Relaxed crystal structures

Cd4ZnBe3S8 (P-4), relaxed in r2SCAN+rVV10:
{"group": "P-4", "cell": {"a": 5.494, "c": 10.392}, "sites": [["Cd", "1d", 0.5, 0.5, 0.5], ["Cd", "2g", 0, 0.5, 0.2587], ["Cd", "1a", 0, 0, 0], ["Zn", "1c", 0.5, 0.5, 0], ["Be", "1b", 0, 0, 0.5], ["Be", "2g", 0, 0.5, 0.7416], ["S", "4h", 0.2987, 0.2351, 0.1367], ["S", "4h", 0.2515, 0.8121, 0.3794]]}

Cd4(BH4)Br7 (P3m1), relaxed in r2SCAN+rVV10:
{"group": "P3m1", "cell": {"a": 8.053, "c": 6.189}, "sites": [["Cd", "3d", 0.1673, 0.8327, 0], ["Cd", "1c", "2/3", "1/3", -0.0056], ["B", "1a", 0, 0, 0.2274], ["H", "1a", 0, 0, 0.0303], ["H", "3d", 0.0817, 0.9183, 0.2982], ["Br", "3d", 0.501, 0.499, 0.2461], ["Br", "3d", 0.833, 0.167, 0.7478], ["Br", "1b", "1/3", "2/3", 0.7483]]}

Cd4(BH4)I7 (P3m1), relaxed in r2SCAN+rVV10:
{"group": "P3m1", "cell": {"a": 8.525, "c": 6.775}, "sites": [["Cd", "3d", 0.166, 0.834, 0], ["Cd", "1c", "2/3", "1/3", -0.007], ["B", "1a", 0, 0, 0.1976], ["H", "1a", 0, 0, 0.0187], ["H", "3d", 0.0774, 0.9226, 0.2633], ["I", "3d", 0.5009, 0.4991, 0.248], ["I", "3d", 0.8338, 0.1662, 0.7444], ["I", "1b", "1/3", "2/3", 0.747]]}

BeS (P63mc), relaxed in r2SCAN+rVV10:
{"group": "P6_3mc", "cell": {"a": 3.426, "c": 5.651}, "sites": [["Be", "2b", "1/3", "2/3", 0], ["S", "2b", "1/3", "2/3", 0.3737]]}

Cd3ZnBe2S6 (I-42d), relaxed in r2SCAN+rVV10:
{"group": "I-42d", "cell": {"a": 5.507, "c": 31.44}, "sites": [["Cd", "4a", 0, 0, 0], ["Cd", "8c", 0, 0, 0.3344], ["Zn", "4b", 0, 0, 0.5], ["Be", "8c", 0, 0, 0.1645], ["S", "16e", 0.2338, 0.2996, 0.045], ["S", "8d", 0.8084, 0.25, 0.125]]}

Cd4ZnBe3S8 (C2), relaxed in r2SCAN+rVV10:
{"group": "C2", "cell": {"a": 7.774, "b": 10.38, "c": 7.775, "beta": 89.96}, "sites": [["Cd", "4c", 0.2522, 0.25, 0.2555], ["Cd", "2a", 0, 0.5034, 0], ["Cd", "2b", 0, 0.9956, 0.5], ["Zn", "2a", 0, -0.0016, 0], ["Be", "2b", 0, 0.502, 0.5], ["Be", "4c", 0.2533, 0.7502, 0.2564], ["S", "4c", 0.2347, 0.8645, 0.0322], ["S", "4c", 0.9697, 0.131, 0.2356], ["S", "4c", 0.2184, 0.378, 0.5313], ["S", "4c", 0.0329, 0.6262, 0.2822]]}

Cd4ZnBe3S8 (P1), relaxed in r2SCAN+rVV10:
{"group": "P1", "cell": {"a": 6.523, "b": 7.706, "c": 6.253, "alpha": 89.98, "beta": 90.02, "gamma": 90.1}, "sites": [["Zn", "1a", 0.073, 0.125, 0], ["Be", "1a", 0.9257, 0.8664, 0.4993], ["Be", "1a", 0.5713, 0.3777, -0.0047], ["Be", "1a", 0.4269, 0.6228, 0.4956], ["Cd", "1a", 0.0926, 0.6207, 0.002], ["Cd", "1a", 0.9046, 0.3823, 0.4958], ["Cd", "1a", 0.5875, 0.8668, -0.0006], ["Cd", "1a", 0.4183, 0.1191, 0.4961], ["S", "1a", 0.0505, 0.0951, 0.3682], ["S", "1a", 0.9381, 0.8846, 0.8338], ["S", "1a", 0.5475, 0.4027, 0.3361], ["S", "1a", 0.4417, 0.5927, 0.8354], ["S", "1a", 0.1116, 0.6523, 0.4025], ["S", "1a", 0.8794, 0.3618, 0.8993], ["S", "1a", 0.61, 0.841, 0.4026], ["S", "1a", 0.4141, 0.1504, 0.9004]]}

Cd4ZnBe3S8 (Pc), relaxed in r2SCAN+rVV10:
{"group": "Pn", "cell": {"a": 6.252, "b": 13.056, "c": 7.702, "beta": 89.96}, "sites": [["Zn", "2a", 0, 0.91, 0.125], ["Be", "2a", -0.006, 0.4135, 0.1298], ["Be", "2a", 0.9987, 0.1677, 0.3699], ["Be", "2a", -0.0057, 0.6552, 0.3818], ["Cd", "2a", -0.0022, 0.9183, 0.6192], ["Cd", "2a", -0.0019, 0.4184, 0.627], ["Cd", "2a", 0.9961, 0.1779, 0.8793], ["Cd", "2a", -0.0026, 0.6638, 0.8775], ["S", "2a", 0.3684, 0.899, 0.0957], ["S", "2a", 0.3341, 0.4055, 0.0998], ["S", "2a", 0.334, 0.1593, 0.3859], ["S", "2a", 0.3344, 0.6457, 0.4089], ["S", "2a", 0.3992, 0.9191, 0.6528], ["S", "2a", 0.4018, 0.4299, 0.6578], ["S", "2a", 0.3992, 0.1897, 0.8597], ["S", "2a", 0.4013, 0.6762, 0.8495]]}

Cd4ZnBe3S8 (Pc), relaxed in r2SCAN+rVV10:
{"group": "Pc", "cell": {"a": 7.747, "b": 6.5, "c": 12.467, "beta": 89.97}, "sites": [["Zn", "2a", 0.125, 0.6441, 0], ["Be", "2a", 0.3794, 0.144, 0.9976], ["Be", "2a", 0.8677, 0.4921, 0.2493], ["Be", "2a", 0.624, -0.0072, 0.2481], ["Cd", "2a", 0.1208, -0.0091, 0.248], ["Cd", "2a", 0.383, 0.485, 0.2483], ["Cd", "2a", 0.8666, 0.1536, -0.0006], ["Cd", "2a", 0.6249, 0.6587, 0.0006], ["S", "2a", 0.094, 0.6217, 0.1843], ["S", "2a", 0.4046, 0.1233, 0.1703], ["S", "2a", 0.6562, 0.68, 0.2003], ["S", "2a", 0.8408, 0.1769, 0.2016], ["S", "2a", 0.5929, 0.9913, 0.418], ["S", "2a", 0.8874, 0.4947, 0.4163], ["S", "2a", 0.1526, 0.0136, 0.4506], ["S", "2a", 0.3631, 0.5458, 0.4496]]}
